Relaxed structures: Pnma SrNbO3(010) on Pnma SrZrO3(010)

1 cell of SrNbO3(010) on 1 of SrZrO3(010), with [100] along [001]; the film is strained by +2.5% and +1.9% in the plane and −1.1% along its normal. The learned potential PET-MAD placed the film on the substrate, for up to three pairs of terminations. DFT then relaxed up to 6 Å on each side of the interface, with the rest of the substrate held and the rest of the film rigid, and the same atoms of each slab alone.

The interface (6 Nb, 48 O, 16 Sr and 10 Zr atoms), relaxed in r2SCAN+rVV10:
80
Lattice="5.782 0 0 0 5.8258 0 0 0 44.8" pbc="T T F"
O 4.189 1.306 7.143
O 4.484 4.22 7.137
Zr 5.714 0.023 7.415
Zr 2.957 2.938 7.415
O 1.35 1.535 7.638
O 1.542 4.449 7.639
Sr 2.829 0.134 9.258
Sr 0.061 3.045 9.257
O 3.302 2.832 9.368
O 5.373 5.742 9.368
O 1.225 1.672 11.095
O 1.665 4.585 11.096
Zr 2.884 2.901 11.426
Zr 0.005 5.813 11.427
O 4.118 1.238 11.726
O 4.555 4.151 11.726
O 0.42 0.107 13.463
Sr 5.746 2.735 13.463
O 2.47 3.02 13.463
Sr 2.927 5.648 13.463
O 4.118 1.238 15.201
O 4.555 4.151 15.201
Zr 0 0 15.514
Zr 2.891 2.913 15.514
O 1.227 1.675 15.827
O 1.664 4.588 15.827
Sr 2.855 0.178 17.565
O 3.312 2.806 17.565
Sr 0.036 3.091 17.565
O 5.361 5.718 17.565
O 1.227 1.675 19.303
O 1.664 4.588 19.303
Zr 0 0 19.616
Zr 2.891 2.913 19.616
O 4.118 1.238 19.929
O 4.555 4.151 19.929
O 0.417 0.129 21.661
Sr 5.751 2.728 21.665
O 2.473 3.011 21.661
Sr 2.927 5.642 21.677
O 4.58 4.13 23.415
O 4.095 1.213 23.484
Zr 2.877 2.904 23.709
Zr 0.019 5.807 23.708
O 1.195 1.71 24.028
O 1.714 4.637 23.962
Sr 2.899 0.085 25.788
O 3.211 2.96 25.761
Sr 5.779 3.025 25.811
O 5.474 5.689 25.762
O 1.426 1.499 27.544
O 1.477 4.411 27.692
Nb 5.778 0.034 27.765
O 4.325 1.454 27.834
Nb 2.906 2.926 27.765
O 4.362 4.367 27.993
Sr 2.904 0.011 29.732
O 0.144 0.162 29.734
O 2.769 2.782 29.734
Sr 5.779 2.924 29.74
O 1.425 4.349 31.644
O 4.319 4.41 31.561
Nb 0.03 0.001 31.726
Nb 2.892 2.931 31.727
O 4.38 1.499 31.815
O 1.491 1.435 31.909
Sr 2.956 0.017 33.667
Sr 0.067 2.922 33.664
O 2.87 3.182 33.745
O 5.754 5.581 33.745
O 1.486 1.427 35.529
O 4.379 1.516 35.531
Nb 2.876 2.949 35.746
Nb 5.765 5.82 35.745
O 1.384 4.33 35.898
O 4.272 4.441 35.904
Sr 2.768 0.154 37.442
Sr 5.666 2.784 37.437
O 0.097 0.34 37.682
O 2.976 2.594 37.683

The strained slab of Pnma SrNbO3(010) alone (6 Nb, 18 O and 6 Sr atoms), relaxed in r2SCAN+rVV10:
30
Lattice="5.782 0 0 0 5.8258 0 0 0 23.04" pbc="T T F"
Nb 0.007 0.038 6.646
O 1.454 1.471 6.552
O 4.346 1.469 6.553
Nb 2.897 2.903 6.646
O 1.455 4.382 6.685
O 4.343 4.385 6.686
Sr 2.894 0.002 8.37
Sr 0.003 2.94 8.369
O 0.019 0.158 8.547
O 2.907 2.776 8.546
O 1.424 4.341 10.406
O 4.315 4.416 10.403
Nb 0.02 0.001 10.527
Nb 2.911 2.93 10.527
O 1.499 1.429 10.68
O 4.39 1.503 10.677
Sr 0.072 2.918 12.45
Sr 2.961 0.013 12.453
O 2.875 3.178 12.531
O 5.76 5.577 12.531
O 1.491 1.423 14.315
O 4.384 1.512 14.317
Nb 2.881 2.945 14.532
Nb 5.77 5.816 14.531
O 1.389 4.326 14.684
O 4.277 4.437 14.69
Sr 2.773 0.15 16.228
Sr 5.671 2.78 16.223
O 0.102 0.336 16.468
O 2.981 2.59 16.469

The interface (6 Nb, 48 O, 16 Sr and 10 Zr atoms), relaxed in r2SCAN+rVV10:
80
Lattice="5.782 0 0 0 5.8258 0 0 0 44.8" pbc="T T F"
O 3.272 2.736 7.206
O 5.402 5.648 7.204
Sr 3.007 0.238 7.349
Sr 5.671 3.154 7.354
O 1.163 1.737 8.952
O 1.73 4.651 8.951
Zr 0.014 0.02 9.205
Zr 2.879 2.931 9.206
O 4.058 1.171 9.506
O 4.616 4.085 9.507
O 0.414 0.118 11.302
Sr 5.761 2.729 11.317
O 2.478 3.032 11.302
Sr 2.914 5.641 11.315
O 4.118 1.238 13.027
O 4.555 4.151 13.027
Zr 0 0 13.34
Zr 2.891 2.913 13.34
O 1.227 1.675 13.653
O 1.664 4.588 13.653
Sr 2.855 0.178 15.391
O 3.312 2.806 15.391
Sr 0.036 3.091 15.391
O 5.361 5.718 15.391
O 1.227 1.675 17.129
O 1.664 4.588 17.129
Zr 0 0 17.442
Zr 2.891 2.913 17.442
O 4.118 1.238 17.755
O 4.555 4.151 17.755
O 0.42 0.107 19.492
Sr 5.746 2.735 19.492
O 2.47 3.02 19.492
Sr 2.927 5.648 19.492
O 4.12 1.238 21.221
O 4.553 4.151 21.243
Zr 0.004 0.001 21.533
Zr 2.888 2.909 21.533
O 1.229 1.672 21.858
O 1.66 4.582 21.866
Sr 2.864 0.182 23.584
O 3.3 2.772 23.588
Sr 0.034 3.097 23.599
O 5.368 5.746 23.588
O 1.694 4.617 25.348
O 1.198 1.708 25.449
Zr 5.763 0.012 25.628
Zr 2.913 2.936 25.626
O 4.614 4.093 25.858
O 4.081 1.202 25.963
Sr 0.01 2.854 27.701
O 2.612 3.079 27.693
O 0.287 5.727 27.692
Sr 2.878 5.727 27.733
O 4.328 1.429 29.479
O 1.444 1.445 29.707
Nb 2.879 2.881 29.685
O 4.349 4.342 29.67
Nb 0.019 5.814 29.686
O 1.455 4.361 29.919
O 5.686 0.165 31.671
O 2.972 2.718 31.671
Sr 0.009 2.9 31.703
Sr 2.921 5.812 31.704
O 4.397 4.29 33.519
O 1.505 4.423 33.517
Nb 2.888 2.892 33.663
Nb 5.779 5.82 33.664
O 4.265 1.378 33.784
O 1.374 1.509 33.786
O 2.889 3.036 35.645
O 5.78 5.673 35.646
Sr 2.856 0.006 35.797
Sr 5.747 2.893 35.798
O 4.318 1.449 37.514
O 1.424 1.451 37.516
Nb 2.865 2.931 37.559
O 1.426 4.362 37.629
O 4.314 4.365 37.632
Nb 5.756 5.8 37.559

The strained slab of Pnma SrNbO3(010) alone (6 Nb, 18 O and 6 Sr atoms), relaxed in r2SCAN+rVV10:
30
Lattice="5.782 0 0 0 5.8258 0 0 0 23.04" pbc="T T F"
O 2.693 3.19 6.597
O 0.202 5.52 6.596
Sr 0.114 3.028 6.824
Sr 2.789 5.682 6.825
O 4.341 1.441 8.244
O 1.451 1.441 8.434
Nb 5.779 0.005 8.486
Nb 2.909 2.878 8.486
O 4.342 4.354 8.621
O 1.451 4.356 8.803
O 5.71 0.223 10.481
O 2.949 2.66 10.481
Sr 0.034 2.905 10.595
Sr 2.917 5.803 10.592
O 4.401 4.287 12.354
O 1.509 4.419 12.351
Nb 2.891 2.889 12.498
Nb 0.001 5.817 12.499
O 4.269 1.375 12.619
O 1.377 1.506 12.62
O 2.892 3.033 14.48
O 0.002 5.67 14.481
Sr 2.86 0.003 14.632
Sr 5.751 2.89 14.632
O 4.322 1.446 16.349
O 1.428 1.448 16.351
Nb 2.869 2.928 16.394
Nb 5.76 5.797 16.394
O 1.43 4.359 16.464
O 4.318 4.362 16.467

The interface (6 Nb, 48 O, 16 Sr and 10 Zr atoms), relaxed in r2SCAN+rVV10:
80
Lattice="5.782 0 0 0 5.8258 0 0 0 44.8" pbc="T T F"
O 3.272 2.736 7.092
O 5.402 5.648 7.091
Sr 3.007 0.238 7.236
Sr 5.671 3.154 7.24
O 1.163 1.737 8.838
O 1.73 4.651 8.837
Zr 0.014 0.02 9.092
Zr 2.879 2.931 9.092
O 4.058 1.171 9.393
O 4.616 4.085 9.394
O 0.414 0.118 11.188
Sr 5.761 2.729 11.203
O 2.478 3.032 11.189
Sr 2.914 5.641 11.202
O 4.118 1.238 12.914
O 4.555 4.151 12.914
Zr 0 0 13.227
Zr 2.891 2.913 13.227
O 1.227 1.675 13.54
O 1.664 4.588 13.54
Sr 2.855 0.178 15.277
O 3.312 2.806 15.277
Sr 0.036 3.091 15.277
O 5.361 5.718 15.277
O 1.227 1.675 17.015
O 1.664 4.588 17.015
Zr 0 0 17.328
Zr 2.891 2.913 17.328
O 4.118 1.238 17.641
O 4.555 4.151 17.641
O 0.42 0.107 19.379
Sr 5.746 2.735 19.379
O 2.47 3.02 19.379
Sr 2.927 5.648 19.379
O 4.58 4.134 21.129
O 4.113 1.229 21.17
Zr 2.879 2.912 21.43
Zr 0.025 5.806 21.418
O 1.722 4.644 21.656
O 1.207 1.7 21.775
Sr 2.912 0.099 23.502
O 3.212 2.958 23.479
O 5.449 5.65 23.469
Sr 5.774 3.034 23.551
O 1.536 4.431 25.154
O 4.348 1.448 25.379
Zr 0.002 0.048 25.482
O 1.47 1.482 25.529
Zr 2.912 2.955 25.521
O 4.481 4.291 25.794
Nb 1.547 1.414 27.772
Nb 4.423 4.335 27.834
O 0.074 5.773 27.753
O 2.992 2.91 27.852
O 2.973 5.791 27.879
O 0.099 2.875 28.007
Sr 4.422 1.413 29.601
Sr 1.532 4.344 29.614
O 1.546 1.298 29.786
O 4.448 4.488 29.81
Nb 1.544 1.439 31.743
O 0.059 2.843 31.655
O 2.953 2.93 31.66
Nb 4.438 4.328 31.773
O 3.023 0.012 31.913
O 0.131 5.752 31.95
Sr 4.489 1.424 33.692
Sr 1.596 4.344 33.696
O 1.51 1.683 33.774
O 4.395 4.083 33.774
O 3.019 0.018 35.56
O 0.126 5.754 35.558
Nb 1.516 1.45 35.774
Nb 4.405 4.321 35.774
O 0.024 2.831 35.927
O 2.912 2.942 35.933
Sr 4.306 1.285 37.465
Sr 1.408 4.481 37.471
O 1.616 1.095 37.711
O 4.519 4.667 37.711
